Trigonal SrBi2S4 from first principles

SrBi2S4 was modelled from SrBi2S4 (R-3m; itself a constructed crystal) by rearranging the Sr and Bi atoms into a pattern of space group R3m.

Method
r2SCAN+D3(BJ): meta-GGA DFT (VASP), gave the structure

Computing times, on virtual CPUs of a shared Intel Xeon server
Method | k-points | One run
r2SCAN+D3(BJ) (VASP) | 8×8×8 | 4.5 min on 16 CPUs
MS0 (VASP) | 8×8×8 | 36 min on 8 CPUs
r2SCAN (VASP) | 8×8×8 | 56 min on 4 CPUs
HSE06+D3(BJ) (VASP) | 4×4×4 | 45 min on 16 CPUs
One run is the wall time to compute the 14-atom cell from scratch, at fixed geometry with those k-points, plus any analysis of its bands, orbitals and charges, which differs between methods. Semilocal runs correct the energies, forces and stresses of HSE06+D3(BJ) (VASP) for a coarse k-mesh, and a single run's time leaves them out.

The formation energy's elemental references include the S8 molecule.

Structure
The crystal is trigonal (R3m). Its primitive cell in extended XYZ format, in Å:
14
Lattice="2.053 3.5559 0 -2.053 3.5559 0 2.053 -1.1853 24.8191" pbc="T T T"
S 2.053 3.556 5.342
S 2.053 1.185 17.301
S 0 4.741 7.164
S 0 2.371 19.875
S 2.053 3.556 10.866
S 2.053 1.185 23.063
S 0 4.741 1.793
S 0 2.371 14.045
Sr 2.053 3.556 0.108
Sr 0 2.371 3.683
Bi 0 4.741 12.34
Bi 2.053 3.556 15.966
Bi 0 2.371 8.497
Bi 2.053 3.556 21.281

Sr has 6 S at 2.89 to 3.03 Å.

Stability
In r2SCAN+D3(BJ) another ordering, of space group R-3m, lies 123 meV/atom lower.

Properties
Property | r2SCAN+D3(BJ)
Formation energy (eV/atom) | −0.917
Volume per atom (Å³) | 25.88

It has no band gap in r2SCAN+D3(BJ).